Relaxed structures from a DFT study of C at the Σ5 (001) twist grain boundary in bcc Mo

They can include metastable forms and reference structures, such as a clean host or a free molecule. Learned potentials proposed many of the starting structures, and made any amorphous part.

A slab (1 C and 163 Mo atoms), relaxed in r2SCAN with the first 32 atoms held:
164
Lattice="9.9636 0 0 0 9.9636 0 0 0 38.3" pbc="T T F"
Mo 6.091 0.108 15.738
Mo 8.925 0.887 15.743
Mo 5.013 2.987 15.703
Mo 1.109 5.09 15.738
Mo 3.943 5.869 15.743
Mo 0.031 7.969 15.703
Mo 1.841 2.189 15.95
Mo 8.189 3.787 15.952
Mo 6.823 7.171 15.95
Mo 3.207 8.769 15.952
Mo 3.747 1.057 17.239
Mo 6.282 4.921 17.241
Mo 8.729 6.039 17.239
Mo 1.3 9.903 17.241
Mo 6.525 2.136 17.725
Mo 3.495 3.86 17.706
Mo 1.543 7.118 17.725
Mo 8.477 8.842 17.706
Mo 9.441 1.721 18.032
Mo 0.591 4.265 18.031
Mo 4.458 6.703 18.032
Mo 5.572 9.247 18.031
Mo 1.653 2.368 19.405
Mo 8.374 3.621 19.4
Mo 6.635 7.35 19.405
Mo 3.392 8.603 19.4
Mo 7.506 0.505 19.589
Mo 4.61 1.551 19.585
Mo 5.417 4.436 19.588
Mo 2.524 5.487 19.589
Mo 9.592 6.533 19.585
Mo 0.435 9.418 19.588
Mo 8.78 1.11 6.5
Mo 2.246 1.885 6.504
Mo 4.793 3.1 6.502
Mo 8.227 3.881 6.504
Mo 0.806 5.091 6.501
Mo 4.243 5.869 6.501
Mo 6.787 7.079 6.505
Mo 0.256 7.859 6.502
Mo 2.804 9.075 6.504
Mo 6.233 9.85 6.5
Mo 1.017 0.008 7.944
Mo 4.032 0.988 7.944
Mo 6.993 2 7.941
Mo 0.048 2.98 7.94
Mo 3.008 3.991 7.943
Mo 6.025 4.975 7.946
Mo 8.988 5.985 7.946
Mo 2.041 6.968 7.943
Mo 5.001 7.98 7.94
Mo 8.02 8.96 7.941
Mo 6.014 0.002 9.538
Mo 8.999 0.995 9.538
Mo 5.012 2.989 9.535
Mo 8.007 3.983 9.549
Mo 1.026 4.986 9.538
Mo 4.024 5.974 9.538
Mo 7.006 6.976 9.549
Mo 0.038 7.971 9.535
Mo 2.029 1.992 9.55
Mo 3.021 8.968 9.55
Mo 4.015 0.997 11.111
Mo 7.005 1.995 11.098
Mo 0.035 2.989 11.098
Mo 3.024 3.982 11.099
Mo 6.017 4.98 11.109
Mo 8.996 5.979 11.109
Mo 2.025 6.977 11.099
Mo 5.015 7.971 11.098
Mo 8.008 8.965 11.098
Mo 1.034 9.963 11.11
Mo 6.013 0.007 12.674
Mo 9 0.989 12.675
Mo 2.018 1.996 12.721
Mo 5.014 2.99 12.665
Mo 8.016 3.981 12.721
Mo 1.026 4.992 12.673
Mo 4.023 5.967 12.674
Mo 6.997 6.978 12.721
Mo 0.035 7.969 12.665
Mo 3.032 8.963 12.721
Mo 7.006 2.013 14.229
Mo 0.034 2.988 14.222
Mo 3.026 3.965 14.229
Mo 2.024 6.994 14.23
Mo 5.016 7.972 14.222
Mo 8.007 8.947 14.229
Mo 1.073 0.007 14.261
Mo 3.977 0.988 14.26
Mo 6.051 4.991 14.26
Mo 8.961 5.968 14.259
Mo 2.523 0.503 21.051
Mo 9.5 1.536 21.054
Mo 6.527 2.493 21.066
Mo 3.501 3.496 21.063
Mo 0.528 4.455 21.053
Mo 7.504 5.485 21.051
Mo 4.519 6.518 21.055
Mo 1.545 7.475 21.066
Mo 8.482 8.477 21.064
Mo 5.51 9.436 21.055
Mo 1.528 2.487 22.616
Mo 8.5 3.502 22.622
Mo 6.511 7.469 22.622
Mo 3.518 8.484 22.622
Mo 7.503 0.503 22.658
Mo 4.518 1.501 22.658
Mo 5.51 4.49 22.658
Mo 2.522 5.485 22.659
Mo 9.499 6.483 22.659
Mo 0.527 9.472 22.658
Mo 2.522 0.5 24.194
Mo 9.495 1.505 24.193
Mo 6.512 2.497 24.197
Mo 3.52 3.49 24.199
Mo 0.532 4.49 24.193
Mo 7.504 5.484 24.198
Mo 4.516 6.486 24.197
Mo 1.531 7.479 24.196
Mo 8.5 8.472 24.203
Mo 5.513 9.47 24.196
Mo 7.5 0.505 25.808
Mo 4.525 1.5 25.802
Mo 1.529 2.496 25.771
Mo 8.496 3.492 25.795
Mo 5.516 4.488 25.806
Mo 2.522 5.49 25.804
Mo 9.503 6.487 25.806
Mo 6.511 7.477 25.782
Mo 3.518 8.47 25.799
Mo 0.529 9.467 25.802
Mo 2.53 0.478 27.334
Mo 9.472 1.493 27.333
Mo 6.51 2.496 27.326
Mo 3.546 3.499 27.336
Mo 0.524 4.515 27.332
Mo 7.511 5.479 27.348
Mo 4.509 6.476 27.346
Mo 1.528 7.478 27.326
Mo 8.509 8.479 27.349
Mo 5.506 9.477 27.345
Mo 1.527 2.494 28.814
Mo 6.509 7.476 28.899
Mo 7.482 0.518 28.987
Mo 4.51 1.524 28.994
Mo 8.509 3.47 28.992
Mo 5.535 4.474 28.988
Mo 2.499 5.479 28.993
Mo 9.513 6.506 28.989
Mo 3.507 8.452 28.987
Mo 0.555 9.477 28.993
Mo 6.512 2.496 30.333
Mo 1.53 7.479 30.333
Mo 2.521 0.686 30.419
Mo 9.679 1.502 30.419
Mo 3.337 3.49 30.42
Mo 0.531 4.307 30.417
Mo 7.536 5.613 30.427
Mo 4.644 6.453 30.426
Mo 8.371 8.507 30.429
Mo 5.482 9.345 30.424
C 1.526 2.496 31.015
Mo 6.508 7.481 31.798

A slab (1 C and 164 Mo atoms), relaxed in r2SCAN with the first 32 atoms held:
165
Lattice="9.9636 0 0 0 9.9636 0 0 0 38.3" pbc="T T F"
Mo 6.091 0.108 15.738
Mo 8.925 0.887 15.743
Mo 5.013 2.987 15.703
Mo 1.109 5.09 15.738
Mo 3.943 5.869 15.743
Mo 0.031 7.969 15.703
Mo 1.841 2.189 15.95
Mo 8.189 3.787 15.952
Mo 6.823 7.171 15.95
Mo 3.207 8.769 15.952
Mo 3.747 1.057 17.239
Mo 6.282 4.921 17.241
Mo 8.729 6.039 17.239
Mo 1.3 9.903 17.241
Mo 6.525 2.136 17.725
Mo 3.495 3.86 17.706
Mo 1.543 7.118 17.725
Mo 8.477 8.842 17.706
Mo 9.441 1.721 18.032
Mo 0.591 4.265 18.031
Mo 4.458 6.703 18.032
Mo 5.572 9.247 18.031
Mo 1.653 2.368 19.405
Mo 8.374 3.621 19.4
Mo 6.635 7.35 19.405
Mo 3.392 8.603 19.4
Mo 7.506 0.505 19.589
Mo 4.61 1.551 19.585
Mo 5.417 4.436 19.588
Mo 2.524 5.487 19.589
Mo 9.592 6.533 19.585
Mo 0.435 9.418 19.588
Mo 8.78 1.109 6.5
Mo 2.246 1.884 6.504
Mo 4.792 3.099 6.502
Mo 8.227 3.881 6.504
Mo 0.806 5.091 6.501
Mo 4.242 5.868 6.501
Mo 6.786 7.078 6.504
Mo 0.256 7.859 6.502
Mo 2.804 9.075 6.504
Mo 6.233 9.85 6.5
Mo 1.017 0.008 7.944
Mo 4.032 0.987 7.944
Mo 6.993 1.999 7.941
Mo 0.048 2.98 7.94
Mo 3.008 3.991 7.943
Mo 6.025 4.974 7.946
Mo 8.987 5.984 7.946
Mo 2.041 6.968 7.943
Mo 5.001 7.979 7.94
Mo 8.019 8.959 7.941
Mo 6.013 0.001 9.538
Mo 8.999 0.994 9.538
Mo 5.012 2.988 9.535
Mo 8.007 3.983 9.549
Mo 1.025 4.986 9.538
Mo 4.023 5.973 9.538
Mo 7.005 6.976 9.549
Mo 0.037 7.971 9.535
Mo 2.028 1.992 9.55
Mo 3.021 8.967 9.55
Mo 4.015 0.996 11.111
Mo 7.005 1.994 11.098
Mo 0.034 2.988 11.098
Mo 3.024 3.982 11.099
Mo 6.017 4.98 11.109
Mo 8.995 5.979 11.109
Mo 2.025 6.977 11.099
Mo 5.015 7.971 11.098
Mo 8.008 8.964 11.098
Mo 1.034 9.962 11.111
Mo 6.013 0.007 12.674
Mo 9 0.988 12.675
Mo 2.017 1.996 12.721
Mo 5.014 2.99 12.665
Mo 8.016 3.981 12.721
Mo 1.026 4.992 12.673
Mo 4.023 5.967 12.674
Mo 6.996 6.978 12.721
Mo 0.035 7.969 12.665
Mo 3.031 8.962 12.721
Mo 7.006 2.013 14.229
Mo 0.033 2.988 14.222
Mo 3.026 3.965 14.23
Mo 2.024 6.994 14.23
Mo 5.016 7.972 14.222
Mo 8.007 8.947 14.229
Mo 1.073 0.006 14.261
Mo 3.976 0.988 14.26
Mo 6.051 4.991 14.26
Mo 8.961 5.968 14.259
Mo 7.503 5.486 21.049
Mo 2.525 0.504 21.056
Mo 9.503 1.536 21.055
Mo 6.527 2.492 21.066
Mo 3.501 3.496 21.067
Mo 0.529 4.456 21.053
Mo 4.517 6.519 21.056
Mo 1.545 7.477 21.07
Mo 8.482 8.479 21.066
Mo 5.51 9.435 21.055
Mo 1.529 2.488 22.623
Mo 8.5 3.503 22.612
Mo 6.51 7.47 22.619
Mo 3.518 8.485 22.625
Mo 7.503 0.505 22.659
Mo 4.518 1.502 22.656
Mo 5.51 4.489 22.659
Mo 2.525 5.487 22.655
Mo 9.499 6.483 22.658
Mo 0.529 9.47 22.653
Mo 2.523 0.504 24.206
Mo 9.496 1.505 24.198
Mo 6.509 2.497 24.198
Mo 3.519 3.49 24.205
Mo 0.534 4.489 24.193
Mo 7.504 5.486 24.195
Mo 4.515 6.487 24.2
Mo 1.53 7.481 24.201
Mo 8.501 8.475 24.202
Mo 5.513 9.47 24.201
Mo 7.501 0.505 25.806
Mo 4.516 1.506 25.803
Mo 1.529 2.496 25.789
Mo 8.497 3.49 25.758
Mo 5.511 4.491 25.806
Mo 2.528 5.489 25.804
Mo 9.51 6.487 25.8
Mo 6.513 7.484 25.782
Mo 3.517 8.475 25.807
Mo 0.528 9.465 25.798
Mo 9.503 1.478 27.34
Mo 6.487 2.481 27.325
Mo 0.56 4.52 27.332
Mo 7.496 5.498 27.346
Mo 4.499 6.482 27.347
Mo 1.533 7.495 27.326
Mo 8.513 8.477 27.343
Mo 2.525 0.493 27.364
Mo 3.529 3.487 27.352
Mo 5.508 9.476 27.351
Mo 8.509 3.48 28.788
Mo 1.514 2.508 28.919
Mo 6.512 7.484 28.904
Mo 7.484 0.499 28.991
Mo 4.499 1.519 28.994
Mo 5.555 4.488 28.988
Mo 2.514 5.505 28.978
Mo 9.497 6.498 28.98
Mo 3.523 8.459 29.01
Mo 0.542 9.462 28.985
Mo 1.532 7.437 30.327
Mo 2.478 0.63 30.447
Mo 6.687 2.573 30.407
Mo 3.398 3.471 30.432
Mo 4.687 6.491 30.426
Mo 8.39 8.45 30.426
Mo 5.518 9.397 30.423
Mo 9.525 1.628 30.482
Mo 0.432 4.37 30.477
Mo 7.574 5.454 30.503
C 8.459 3.546 30.985
Mo 1.574 2.485 31.831
Mo 6.539 7.469 31.799

A slab (1 C and 164 Mo atoms), relaxed in r2SCAN with the first 32 atoms held:
165
Lattice="9.9636 0 0 0 9.9636 0 0 0 38.3" pbc="T T F"
Mo 6.091 0.108 15.738
Mo 8.925 0.887 15.743
Mo 5.013 2.987 15.703
Mo 1.109 5.09 15.738
Mo 3.943 5.869 15.743
Mo 0.031 7.969 15.703
Mo 1.841 2.189 15.95
Mo 8.189 3.787 15.952
Mo 6.823 7.171 15.95
Mo 3.207 8.769 15.952
Mo 3.747 1.057 17.239
Mo 6.282 4.921 17.241
Mo 8.729 6.039 17.239
Mo 1.3 9.903 17.241
Mo 6.525 2.136 17.725
Mo 3.495 3.86 17.706
Mo 1.543 7.118 17.725
Mo 8.477 8.842 17.706
Mo 9.441 1.721 18.032
Mo 0.591 4.265 18.031
Mo 4.458 6.703 18.032
Mo 5.572 9.247 18.031
Mo 1.653 2.368 19.405
Mo 8.374 3.621 19.4
Mo 6.635 7.35 19.405
Mo 3.392 8.603 19.4
Mo 7.506 0.505 19.589
Mo 4.61 1.551 19.585
Mo 5.417 4.436 19.588
Mo 2.524 5.487 19.589
Mo 9.592 6.533 19.585
Mo 0.435 9.418 19.588
C 5.01 7.975 5.893
Mo 8.83 0.933 6.516
Mo 2.068 2.026 6.545
Mo 5.014 2.899 6.546
Mo 8.089 4.2 6.508
Mo 1.014 4.824 6.523
Mo 4.051 6.145 6.476
Mo 6.825 6.968 6.477
Mo 0.122 8.084 6.53
Mo 3.165 8.892 6.481
Mo 5.967 9.792 6.473
Mo 1.021 0.017 7.913
Mo 4.027 0.992 7.92
Mo 7.003 1.997 7.908
Mo 0.024 2.976 7.9
Mo 3.022 3.973 7.917
Mo 6.007 4.979 7.905
Mo 9.023 5.998 7.917
Mo 2.021 6.993 7.902
Mo 8.002 8.962 7.911
Mo 5.01 7.961 8.098
Mo 9 0.995 9.54
Mo 5.018 2.99 9.547
Mo 8.006 3.984 9.533
Mo 1.023 4.986 9.53
Mo 0.04 7.981 9.543
Mo 6.024 0.021 9.553
Mo 2.024 2.003 9.561
Mo 3.998 5.948 9.553
Mo 7.03 6.956 9.564
Mo 2.997 8.984 9.564
Mo 1.026 0.002 11.1
Mo 4.013 0.999 11.106
Mo 7.005 2.001 11.089
Mo 0.029 2.989 11.082
Mo 3.025 3.978 11.089
Mo 6.018 4.977 11.099
Mo 9.004 5.983 11.1
Mo 2.021 6.975 11.091
Mo 5.012 7.964 11.124
Mo 8.009 8.964 11.088
Mo 6.009 0.011 12.676
Mo 9.002 0.985 12.673
Mo 2.014 1.998 12.722
Mo 5.013 2.989 12.668
Mo 8.014 3.98 12.712
Mo 1.027 4.992 12.669
Mo 4.022 5.968 12.678
Mo 7 6.977 12.725
Mo 0.034 7.973 12.667
Mo 3.03 8.962 12.725
Mo 7.006 2.014 14.228
Mo 0.032 2.989 14.217
Mo 3.024 3.963 14.228
Mo 2.024 6.994 14.226
Mo 5.014 7.97 14.232
Mo 8.006 8.946 14.225
Mo 1.068 0.008 14.259
Mo 3.977 0.987 14.257
Mo 6.054 4.989 14.254
Mo 8.962 5.967 14.257
Mo 2.522 0.504 21.051
Mo 9.5 1.536 21.054
Mo 6.526 2.494 21.066
Mo 3.499 3.496 21.064
Mo 0.528 4.455 21.055
Mo 7.504 5.485 21.051
Mo 4.519 6.518 21.054
Mo 1.544 7.475 21.066
Mo 8.481 8.478 21.064
Mo 5.51 9.437 21.054
Mo 1.528 2.488 22.621
Mo 8.499 3.502 22.622
Mo 6.509 7.469 22.621
Mo 3.517 8.484 22.622
Mo 7.503 0.505 22.658
Mo 4.517 1.501 22.658
Mo 5.508 4.49 22.658
Mo 2.521 5.486 22.658
Mo 9.499 6.483 22.658
Mo 0.527 9.471 22.658
Mo 2.52 0.502 24.197
Mo 9.496 1.506 24.197
Mo 6.511 2.497 24.196
Mo 3.517 3.49 24.203
Mo 0.53 4.489 24.196
Mo 7.502 5.484 24.197
Mo 4.514 6.487 24.197
Mo 1.529 7.479 24.196
Mo 8.499 8.472 24.202
Mo 5.512 9.471 24.196
Mo 7.501 0.507 25.804
Mo 4.521 1.502 25.803
Mo 1.527 2.496 25.782
Mo 8.496 3.492 25.796
Mo 5.511 4.488 25.802
Mo 2.519 5.489 25.804
Mo 9.503 6.484 25.803
Mo 6.509 7.478 25.782
Mo 3.514 8.473 25.795
Mo 0.529 9.47 25.802
Mo 2.52 0.494 27.344
Mo 9.486 1.501 27.342
Mo 6.508 2.497 27.317
Mo 3.528 3.492 27.345
Mo 0.529 4.5 27.341
Mo 7.502 5.476 27.344
Mo 4.504 6.483 27.342
Mo 1.526 7.479 27.317
Mo 8.51 8.474 27.345
Mo 5.511 9.482 27.341
Mo 1.525 2.496 28.899
Mo 6.507 7.477 28.899
Mo 7.483 0.513 28.982
Mo 4.524 1.521 28.984
Mo 8.491 3.474 28.983
Mo 5.53 4.481 28.982
Mo 2.501 5.495 28.982
Mo 9.505 6.503 28.984
Mo 3.509 8.456 28.982
Mo 0.548 9.462 28.982
Mo 6.508 2.499 30.324
Mo 1.527 7.48 30.324
Mo 2.535 0.635 30.422
Mo 9.625 1.487 30.421
Mo 3.387 3.508 30.424
Mo 0.514 4.361 30.42
Mo 7.516 5.617 30.422
Mo 4.643 6.469 30.421
Mo 8.368 8.49 30.424
Mo 5.496 9.343 30.42
Mo 1.524 2.499 31.806
Mo 6.506 7.481 31.806

A slab (1 C and 164 Mo atoms), relaxed in r2SCAN with the first 32 atoms held:
165
Lattice="9.9636 0 0 0 9.9636 0 0 0 38.3" pbc="T T F"
Mo 6.091 0.108 15.738
Mo 8.925 0.887 15.743
Mo 5.013 2.987 15.703
Mo 1.109 5.09 15.738
Mo 3.943 5.869 15.743
Mo 0.031 7.969 15.703
Mo 1.841 2.189 15.95
Mo 8.189 3.787 15.952
Mo 6.823 7.171 15.95
Mo 3.207 8.769 15.952
Mo 3.747 1.057 17.239
Mo 6.282 4.921 17.241
Mo 8.729 6.039 17.239
Mo 1.3 9.903 17.241
Mo 6.525 2.136 17.725
Mo 3.495 3.86 17.706
Mo 1.543 7.118 17.725
Mo 8.477 8.842 17.706
Mo 9.441 1.721 18.032
Mo 0.591 4.265 18.031
Mo 4.458 6.703 18.032
Mo 5.572 9.247 18.031
Mo 1.653 2.368 19.405
Mo 8.374 3.621 19.4
Mo 6.635 7.35 19.405
Mo 3.392 8.603 19.4
Mo 7.506 0.505 19.589
Mo 4.61 1.551 19.585
Mo 5.417 4.436 19.588
Mo 2.524 5.487 19.589
Mo 9.592 6.533 19.585
Mo 0.435 9.418 19.588
C 1.036 9.959 5.895
Mo 6.087 0.006 6.546
Mo 9.181 0.957 6.474
Mo 2.04 1.81 6.472
Mo 4.792 3.073 6.503
Mo 8.081 3.816 6.519
Mo 0.904 5.076 6.528
Mo 4.179 5.971 6.522
Mo 6.98 7.002 6.546
Mo 0.12 8.112 6.475
Mo 2.865 9 6.483
Mo 4.028 0.988 7.906
Mo 7.003 1.986 7.907
Mo 0.038 2.983 7.911
Mo 3.003 4.004 7.914
Mo 6.022 4.974 7.904
Mo 8.985 5.968 7.917
Mo 2.01 6.969 7.903
Mo 5.03 7.972 7.913
Mo 8.006 8.974 7.909
Mo 1.039 9.958 8.101
Mo 5.017 2.989 9.519
Mo 1.019 4.988 9.546
Mo 4.021 5.968 9.531
Mo 0.014 7.944 9.55
Mo 6.01 0.004 9.552
Mo 8.983 1.004 9.553
Mo 2.046 2.014 9.562
Mo 8.001 3.98 9.553
Mo 7 6.973 9.56
Mo 3.05 8.943 9.565
Mo 4.019 0.998 11.098
Mo 7 1.992 11.09
Mo 0.034 2.99 11.088
Mo 3.02 3.99 11.088
Mo 6.016 4.975 11.093
Mo 8.993 5.969 11.1
Mo 2.026 6.973 11.089
Mo 5.021 7.97 11.09
Mo 8.003 8.961 11.093
Mo 1.041 9.959 11.135
Mo 6.011 0.006 12.678
Mo 8.999 0.984 12.676
Mo 2.016 1.998 12.722
Mo 5.017 2.986 12.657
Mo 8.016 3.979 12.718
Mo 1.026 4.99 12.675
Mo 4.021 5.965 12.669
Mo 6.996 6.977 12.723
Mo 0.034 7.964 12.666
Mo 3.035 8.962 12.724
Mo 7.005 2.013 14.228
Mo 0.034 2.986 14.217
Mo 3.026 3.966 14.227
Mo 2.026 6.993 14.225
Mo 5.017 7.97 14.221
Mo 8.008 8.946 14.226
Mo 1.074 0.006 14.267
Mo 3.977 0.989 14.254
Mo 6.051 4.987 14.253
Mo 8.96 5.966 14.259
Mo 2.522 0.504 21.051
Mo 9.5 1.536 21.055
Mo 6.526 2.493 21.066
Mo 3.499 3.495 21.064
Mo 0.528 4.455 21.054
Mo 7.504 5.485 21.051
Mo 4.519 6.518 21.054
Mo 1.544 7.475 21.066
Mo 8.481 8.477 21.064
Mo 5.51 9.436 21.054
Mo 1.528 2.487 22.621
Mo 8.499 3.502 22.622
Mo 6.509 7.469 22.621
Mo 3.517 8.484 22.622
Mo 7.503 0.504 22.658
Mo 4.517 1.501 22.658
Mo 5.508 4.49 22.658
Mo 2.521 5.486 22.658
Mo 9.499 6.483 22.658
Mo 0.527 9.471 22.658
Mo 2.52 0.502 24.197
Mo 9.496 1.505 24.197
Mo 6.511 2.497 24.196
Mo 3.517 3.49 24.202
Mo 0.53 4.489 24.196
Mo 7.502 5.484 24.197
Mo 4.514 6.487 24.197
Mo 1.529 7.479 24.196
Mo 8.499 8.472 24.203
Mo 5.512 9.471 24.196
Mo 7.501 0.507 25.804
Mo 4.521 1.502 25.802
Mo 1.527 2.496 25.782
Mo 8.496 3.491 25.795
Mo 5.511 4.488 25.802
Mo 2.519 5.489 25.804
Mo 9.503 6.484 25.802
Mo 6.509 7.478 25.782
Mo 3.514 8.473 25.795
Mo 0.529 9.47 25.802
Mo 2.521 0.494 27.344
Mo 9.486 1.501 27.342
Mo 6.508 2.497 27.317
Mo 3.528 3.492 27.345
Mo 0.529 4.5 27.341
Mo 7.502 5.476 27.344
Mo 4.504 6.483 27.342
Mo 1.526 7.479 27.317
Mo 8.51 8.474 27.345
Mo 5.511 9.482 27.341
Mo 1.525 2.495 28.899
Mo 6.507 7.477 28.899
Mo 7.483 0.513 28.982
Mo 4.524 1.521 28.984
Mo 8.492 3.474 28.983
Mo 5.53 4.48 28.982
Mo 2.501 5.495 28.982
Mo 9.506 6.503 28.984
Mo 3.51 8.456 28.983
Mo 0.548 9.462 28.982
Mo 6.509 2.499 30.324
Mo 1.527 7.48 30.324
Mo 2.535 0.634 30.422
Mo 9.625 1.487 30.421
Mo 3.387 3.508 30.424
Mo 0.514 4.361 30.42
Mo 7.516 5.616 30.422
Mo 4.643 6.468 30.421
Mo 8.369 8.49 30.423
Mo 5.496 9.343 30.42
Mo 1.524 2.498 31.805
Mo 6.506 7.48 31.805
